Relaxed structures from a DFT study of C on Si's site near the interface of SiO2 on the polar faces of 4H-SiC

They can include metastable forms and reference structures, such as a clean host or a free molecule. Learned potentials proposed many of the starting structures, and made any amorphous part.

A periodic cell (C183H16O126Si239), relaxed in HSE06:
564
Lattice="10.6704 11.089 0 -11.524 11.089 0 -0.8096 0.6209 25.9901" pbc="T T T"
C 4.057 4.632 0.513
C 3.629 15.723 0.516
C 3.165 7.623 0.637
C 2.735 18.713 0.632
C 0.968 5.3 0.736
C -4.946 6.863 0.714
C 6.153 6.863 0.712
C -2.826 9.031 0.715
C 8.271 9.032 0.71
C -3.562 12.135 0.746
C 7.536 12.136 0.744
C -6.59 12.721 0.659
C 4.506 12.724 0.662
C 0.541 16.389 0.734
C 1.886 2.382 0.775
C -1.083 3.053 0.805
C -1.914 6.068 0.817
C 0.181 8.29 0.818
C -5.794 9.816 0.794
C 5.303 9.818 0.792
C -8.781 10.562 0.773
C 2.316 10.561 0.774
C -0.675 11.202 0.781
C 10.423 11.204 0.78
C 1.459 13.469 0.775
C -1.511 14.14 0.804
C -4.493 14.978 0.79
C 6.604 14.98 0.791
C -2.341 17.156 0.814
C -0.247 19.379 0.815
Si 2.75 5.851 1.181
Si -7.897 13.986 1.244
Si 3.199 13.987 1.247
Si 2.322 16.941 1.182
Si -6.226 8.085 1.34
Si 4.873 8.086 1.34
Si -4.065 10.326 1.285
Si 7.032 10.328 1.281
Si -5.79 16.218 1.302
Si 5.307 16.218 1.304
Si 0.606 3.58 1.4
Si -2.361 4.321 1.403
Si -0.228 6.585 1.449
Si -3.247 7.321 1.36
Si 1.893 8.818 1.355
Si -1.118 9.5 1.39
Si -7.064 11.043 1.373
Si 4.032 11.044 1.373
Si -10.066 11.752 1.394
Si 1.031 11.75 1.395
Si -4.928 13.264 1.363
Si 6.169 13.266 1.363
Si 0.179 14.668 1.398
Si -2.788 15.408 1.4
Si -0.655 17.674 1.445
Si -3.672 18.411 1.355
Si 1.465 19.908 1.353
Si -1.545 20.59 1.386
Si -1.893 12.454 1.512
Si 9.205 12.455 1.511
C 2.749 5.843 3.132
C 2.323 16.932 3.132
C -3.223 7.319 3.242
C -6.222 8.072 3.224
C 4.876 8.073 3.222
C 1.904 8.805 3.241
C -4.064 10.312 3.201
C 7.033 10.314 3.197
C 4.034 11.037 3.249
C -4.93 13.24 3.247
C 6.167 13.242 3.246
C -7.904 13.987 3.17
C 3.193 13.988 3.172
C -5.798 16.2 3.2
C 5.3 16.201 3.204
C -3.649 18.408 3.236
C 1.478 19.894 3.239
C 0.619 3.61 3.276
C -2.362 4.358 3.274
C -0.222 6.572 3.3
C -1.099 9.521 3.27
C -7.063 11.036 3.251
C -10.056 11.758 3.271
C 1.041 11.757 3.272
C -1.922 12.477 3.345
C 9.175 12.478 3.344
C 0.192 14.698 3.274
C -2.789 15.446 3.271
C -0.648 17.66 3.297
C -1.525 20.611 3.265
Si 2.342 4.126 3.829
Si 4.447 6.341 3.826
Si -4.507 8.572 3.842
Si 6.59 8.573 3.835
Si -6.215 14.476 3.848
Si 1.914 15.215 3.829
Si 4.02 17.43 3.83
Si 0.21 1.896 3.93
Si -0.653 4.845 3.901
Si -3.661 5.595 3.862
Si 1.497 7.072 3.858
Si -1.517 7.804 3.897
Si -7.491 9.307 3.871
Si 3.605 9.308 3.869
Si 0.618 10.026 3.889
Si -2.372 10.75 3.909
Si 8.725 10.752 3.903
Si -5.353 11.518 3.869
Si 5.743 11.519 3.866
Si -8.339 12.268 3.863
Si 2.757 12.269 3.864
Si -0.217 12.985 3.93
Si -3.226 13.723 3.898
Si 7.871 13.723 3.898
Si 4.882 14.477 3.851
Si -1.08 15.933 3.898
Si -4.088 16.684 3.856
Si 1.07 18.161 3.856
Si -1.943 18.894 3.89
Si 0.192 21.116 3.884
C 2.344 4.127 5.739
C 4.453 6.344 5.727
C -4.507 8.566 5.74
C 6.589 8.567 5.731
C -6.211 14.469 5.745
C 1.916 15.215 5.739
C -4.083 16.685 5.745
C 4.027 17.432 5.733
C 0.201 1.898 5.802
C -0.654 4.85 5.778
C -3.656 5.596 5.752
C 1.495 7.074 5.753
C -1.512 7.808 5.778
C -7.489 9.304 5.763
C 3.607 9.306 5.761
C 0.622 10.03 5.782
C -2.372 10.755 5.787
C 8.724 10.756 5.78
C -5.353 11.506 5.759
C 5.742 11.508 5.755
C -8.339 12.263 5.763
C 2.756 12.264 5.763
C -0.226 12.987 5.802
C -3.227 13.722 5.776
C 7.87 13.722 5.777
C 4.886 14.47 5.75
C -1.081 15.939 5.774
C 1.067 18.163 5.75
C -1.939 18.897 5.769
C 0.197 21.12 5.775
Si 0.642 3.63 6.386
Si -2.369 4.362 6.379
Si 2.765 5.846 6.386
Si -0.214 6.579 6.377
Si -3.232 7.328 6.368
Si -6.211 8.067 6.374
Si 4.884 8.068 6.365
Si 1.91 8.798 6.394
Si -1.085 9.532 6.406
Si -4.081 10.277 6.401
Si 7.015 10.279 6.391
Si -7.059 11.027 6.393
Si 4.036 11.028 6.39
Si -10.04 11.758 6.405
Si 1.056 11.758 6.408
Si -1.945 12.486 6.391
Si 9.151 12.485 6.389
Si -4.938 13.227 6.38
Si 6.159 13.226 6.382
Si -7.91 13.982 6.389
Si 3.186 13.983 6.391
Si 0.213 14.719 6.385
Si -2.797 15.452 6.375
Si -5.795 16.2 6.357
Si 5.303 16.2 6.365
Si 2.336 16.934 6.386
Si -0.643 17.668 6.371
Si -3.66 18.418 6.355
Si 1.482 19.888 6.39
Si -1.511 20.622 6.395
C -3.232 7.334 8.242
C -5.797 16.201 8.237
C 5.301 16.201 8.248
C -0.639 17.674 8.246
C -3.662 18.425 8.225
C 0.648 3.631 8.262
C -2.364 4.358 8.255
C 2.764 5.846 8.284
C -0.207 6.584 8.252
C -6.207 8.064 8.268
C 4.889 8.067 8.255
C -9.187 8.799 8.278
C 1.913 8.799 8.284
C -1.081 9.537 8.289
C -4.08 10.281 8.291
C 7.014 10.282 8.277
C -7.059 11.022 8.288
C 4.035 11.025 8.283
C -10.041 11.761 8.292
C 1.054 11.762 8.296
C -1.946 12.484 8.262
C 9.15 12.48 8.261
C -4.941 13.217 8.261
C 6.156 13.214 8.264
C -7.907 13.976 8.286
C 3.188 13.977 8.289
C 0.218 14.72 8.262
C -2.793 15.452 8.252
C 2.333 16.932 8.282
C -1.508 20.628 8.274
Si -1.93 6.116 8.83
Si -4.531 14.949 8.834
Si 6.567 14.945 8.841
Si -2.365 17.212 8.823
Si -1.054 3.106 8.852
Si 1.059 5.349 8.917
Si -4.929 6.831 8.892
Si -7.906 7.567 8.917
Si 3.199 7.57 8.921
Si 0.205 8.303 8.908
Si -2.796 9.047 8.908
Si -5.785 9.784 8.924
Si 5.309 9.786 8.908
Si -8.762 10.524 8.915
Si 2.335 10.526 8.917
Si -11.758 11.268 8.904
Si -0.662 11.27 8.913
Si -3.648 12.009 8.919
Si 7.448 12.001 8.92
Si -6.639 12.742 8.941
Si 4.457 12.742 8.942
Si -9.61 13.492 8.925
Si 1.484 13.493 8.928
Si -1.485 14.2 8.854
Si -7.487 15.699 8.918
Si 3.608 15.699 8.921
Si 0.626 16.439 8.912
Si -5.359 17.922 8.872
Si -0.226 19.393 8.896
Si -3.224 20.139 8.884
C -1.04 3.09 10.711
C -1.927 6.119 10.677
C -1.477 14.193 10.716
C -4.54 14.94 10.683
C 6.56 14.928 10.691
C -2.372 17.226 10.673
C 1.064 5.346 10.826
C -4.926 6.827 10.788
C -7.901 7.569 10.82
C 3.216 7.574 10.832
C 0.207 8.297 10.798
C -2.794 9.045 10.801
C -5.783 9.783 10.826
C 5.308 9.787 10.801
C -8.765 10.525 10.801
C 2.332 10.529 10.804
C -11.76 11.276 10.792
C -0.666 11.28 10.803
C -3.644 12.014 10.827
C 7.451 11.995 10.838
C -9.611 13.5 10.828
C 1.48 13.504 10.832
C -7.48 15.7 10.822
C 3.611 15.7 10.826
C 0.621 16.437 10.819
C -5.358 17.919 10.757
C -0.229 19.388 10.783
C -3.222 20.14 10.765
C -6.641 12.74 10.867
C 4.454 12.74 10.87
Si -2.361 4.351 11.094
Si -2.797 15.459 11.093
Si -5.323 5.087 11.39
Si -0.248 6.562 11.402
Si -3.208 7.297 11.39
Si -9.198 8.801 11.414
Si 1.916 8.802 11.423
Si -1.074 9.545 11.399
Si 7.014 10.248 11.427
Si -4.071 10.281 11.441
Si -10.048 11.766 11.403
Si 1.048 11.768 11.409
Si -5.749 16.188 11.382
Si -0.693 17.658 11.387
Si -3.664 18.415 11.367
Si -1.508 20.634 11.379
Si -1.509 1.419 11.451
Si 0.609 3.623 11.458
Si 2.782 5.853 11.461
Si -6.192 8.058 11.463
Si 4.937 8.07 11.464
Si -7.071 10.999 11.478
Si 4.027 10.997 11.476
Si -1.938 12.522 11.457
Si 6.181 13.24 11.458
Si -4.917 13.257 11.45
Si -7.918 13.994 11.499
Si 3.175 13.992 11.502
Si 0.174 14.718 11.459
Si 2.335 16.935 11.453
C -2.354 4.329 12.817
C -2.804 15.479 12.817
C -1.502 20.651 13.249
C -5.276 5.063 13.269
C -0.269 6.532 13.301
C -3.187 7.264 13.284
C -9.22 8.798 13.287
C 1.933 8.796 13.296
C -1.061 9.56 13.267
C 6.988 10.091 13.318
C -4.069 10.28 13.327
C -10.046 11.767 13.258
C 1.054 11.771 13.265
C -5.701 16.177 13.262
C -0.751 17.64 13.282
C -3.748 18.505 13.267
C -1.53 1.425 13.424
C 0.571 3.625 13.409
C 2.829 5.89 13.365
C -6.173 8.049 13.403
C 5.129 8.109 13.415
C -7.074 10.98 13.399
C 4.027 10.979 13.401
C -1.946 12.56 13.432
C 6.205 13.22 13.393
C -4.903 13.275 13.381
C 0.128 14.727 13.41
C 2.344 16.953 13.357
C -7.936 14.017 13.459
C 3.156 14.01 13.462
Si -0.897 4.789 13.844
Si -3.455 5.428 13.792
Si -1.489 7.814 13.846
C 6.689 8.534 13.825
Si -1.343 15.905 13.843
Si -3.913 16.592 13.792
Si -1.983 18.928 13.806
Si -2.739 2.866 13.873
Si -6.544 6.29 13.917
Si 4.631 6.346 13.931
Si 1.446 7.081 13.895
Si -10.479 10.048 13.875
Si 0.649 10.044 13.882
Si 8.698 10.727 13.9
Si -2.358 10.781 13.93
Si -3.181 14.005 13.872
Si 0.97 18.17 13.888
Si 0.219 1.863 13.987
Si 2.264 4.212 14.039
Si -4.426 8.523 13.958
Si -7.54 9.212 14.028
Si 3.641 9.212 14.041
Si 5.753 11.44 13.974
Si -5.349 11.521 13.962
Si -8.361 12.24 13.954
Si 2.74 12.236 13.961
Si -0.203 12.969 13.991
Si -6.173 14.515 13.96
Si 4.928 14.478 13.963
Si 1.815 15.288 14.04
C -2.372 4.396 15.132
C -2.819 15.536 15.131
H 1.272 7.156 15.34
O 6.85 8.533 15.254
H 0.803 18.235 15.335
O -2.088 19.004 15.434
O -6.306 6.152 15.543
O -1.551 7.943 15.475
O -10.435 10.214 15.519
O 0.687 10.211 15.526
O 8.639 10.464 15.525
O 0.419 1.651 15.647
O 4.821 6.177 15.559
O -4.099 8.56 15.587
O -7.773 8.937 15.644
O -2.355 10.511 15.559
O -5.462 11.527 15.577
O 5.638 11.471 15.592
O -8.575 12.118 15.581
O 2.528 12.12 15.591
O -0.001 12.745 15.649
O -6.011 14.729 15.59
O 5.087 14.705 15.591
O 1.993 4.493 15.653
O 3.359 8.925 15.651
O 1.558 15.572 15.655
Si -3.225 20.026 15.981
Si -2.604 9 16.123
H -2.389 4.436 16.217
Si -9.997 11.631 16.207
Si 1.103 11.635 16.214
H -2.833 15.573 16.216
Si -6.335 16.012 16.523
Si 4.754 15.994 16.511
H -0.711 1.752 17.089
Si 2.395 5.14 17.091
O 2.423 6.755 17.088
Si -8.028 8.244 17.103
Si 3.077 8.242 17.11
Si -5.313 11.826 17.142
H -1.136 12.845 17.087
Si 1.968 16.225 17.088
O 2.008 17.839 17.073
Si 5.773 11.796 17.155
O 7.006 12.82 17.328
O -4.087 12.854 17.326
O -7.648 15.672 17.399
O 3.446 15.657 17.395
O -4.834 5.272 17.645
O -3.103 19.921 17.556
O -2.346 8.936 17.69
O -6.651 12.53 17.738
O 4.443 12.532 17.733
O -5.261 16.368 17.67
O -6.576 8.183 17.794
O 4.52 8.151 17.817
O -9.863 11.498 17.806
O 1.207 11.498 17.815
O -1.096 1.529 17.945
O -5.037 10.394 17.856
O 6.014 10.372 17.904
O -1.518 12.626 17.945
O -9.027 9.095 18.05
O 2.095 9.117 18.058
O 1.505 4.583 18.322
O 1.077 15.688 18.326
Si -2.929 13.233 18.385
Si 8.162 13.227 18.379
O -2.403 3.762 18.494
O -2.826 14.853 18.513
Si -5.525 9.058 18.635
O -2.157 6.464 18.702
Si 5.519 9.045 18.699
O -2.644 17.55 18.701
Si -2.714 7.971 18.928
Si -9.612 10.326 18.924
Si 1.459 10.325 18.931
Si -3.243 19.043 18.896
O -4.325 8.054 19.028
Si -6.982 13.289 19.134
Si 4.111 13.298 19.125
Si -5.229 5.025 19.237
O 6.692 8.042 19.18
O -8.54 13.684 19.27
O 2.554 13.699 19.26
Si -5.666 16.11 19.26
O -6.052 14.555 19.399
O 5.049 14.56 19.392
Si -2.415 5.055 19.472
Si -2.858 16.144 19.49
Si 1.881 3.702 19.644
O 0.047 9.996 19.633
Si 1.453 14.804 19.645
O -0.352 21.143 19.643
H -6.721 16.995 19.74
H 4.391 17.009 19.715
O -3.357 12.533 19.78
O 7.732 12.546 19.781
O -6.225 9.545 19.991
O 4.767 9.541 20.02
O -3.887 5.214 20.122
O -8.576 10.649 20.146
O -2.473 19.724 20.121
O 0.526 2.997 20.18
O 2.458 10.691 20.174
O 0.097 14.101 20.178
O -4.327 16.284 20.153
O -2.063 8.577 20.262
O -6.564 12.242 20.281
O 4.511 12.25 20.277
O -1.323 4.829 20.633
O -1.752 15.937 20.641
Si -7.032 10.755 20.666
Si 4.006 10.782 20.687
Si -1.015 9.673 20.806
Si -1.449 20.778 20.766
O 2.432 4.645 20.871
O 2.008 15.739 20.876
Si -0.518 3.582 21.283
O -1.853 10.963 21.306
O 9.223 10.957 21.297
Si -2.85 12.242 21.278
Si 8.236 12.243 21.277
Si -0.946 14.684 21.284
O -1.552 2.44 21.733
O -1.98 13.539 21.727
O 1.055 6.684 21.763
O 0.627 17.778 21.757
O -0.71 20.068 22.021
O -0.238 9 22.059
Si 1.653 5.232 22.172
O -6.574 10.674 22.218
O 4.486 10.711 22.234
O -4.172 12.019 22.209
O 6.912 12.023 22.205
Si 1.226 16.329 22.174
O 0.409 4.205 22.478
O -0.017 15.302 22.48
Si -0.241 18.718 22.746
Si 0.198 7.626 22.761
Si -5.472 11.524 23.066
Si 5.614 11.536 23.069
O -1.121 6.786 23.224
O -1.551 17.869 23.22
O 2.531 5.479 23.509
O 2.099 16.586 23.513
O -6.305 12.651 23.84
O 4.807 12.672 23.857
O 1.149 7.915 24.044
O 0.711 19.032 24.025
O -2.266 4.463 24.131
O -2.691 15.548 24.13
O -7.394 14.788 24.246
O 3.68 14.791 24.242
O -1.335 2.037 24.341
O -6.029 5.996 24.327
O -7.17 8.184 24.285
O -4.427 8.248 24.306
O 3.932 8.189 24.287
O 6.158 10.649 24.292
O -4.931 10.653 24.302
O -1.77 13.119 24.339
O -6.454 17.086 24.324
O -4.85 19.337 24.304
O -8.714 10.124 24.354
O 2.373 10.115 24.352
O -2.387 10.376 24.362
O -11.099 11.249 24.354
O -0.002 11.252 24.355
O -8.899 12.677 24.387
O 2.204 12.668 24.385
O -2.819 21.475 24.358
Si -1.505 5.877 24.495
Si -1.931 16.963 24.493
Si -7.846 16.26 24.616
Si 3.245 16.265 24.618
Si -5.787 7.517 24.838
Si 5.314 7.517 24.836
Si -8.666 8.567 24.77
Si 2.436 8.562 24.778
Si 7.309 9.679 24.847
Si -7.442 13.291 24.764
Si 3.652 13.296 24.768
Si -3.785 9.675 24.852
Si -9.599 11.327 24.922
Si 1.497 11.323 24.923
Si -1.467 11.629 24.91
Si 9.631 11.633 24.908
Si -2.297 3.124 25.073
Si -2.728 14.209 25.072
O -0.099 5.667 25.315
O -0.522 16.758 25.312
O -2.541 6.767 25.376
O -4.078 13.232 25.361
O 7.026 13.231 25.361
O -2.967 17.852 25.373
H 0.992 3.012 25.671
H -0.65 8.865 25.714
H -6.632 10.45 25.692
H 4.463 10.45 25.69
H 0.568 14.098 25.671
H -5.273 15.586 25.686
H 5.825 15.589 25.687
H -1.075 19.954 25.711
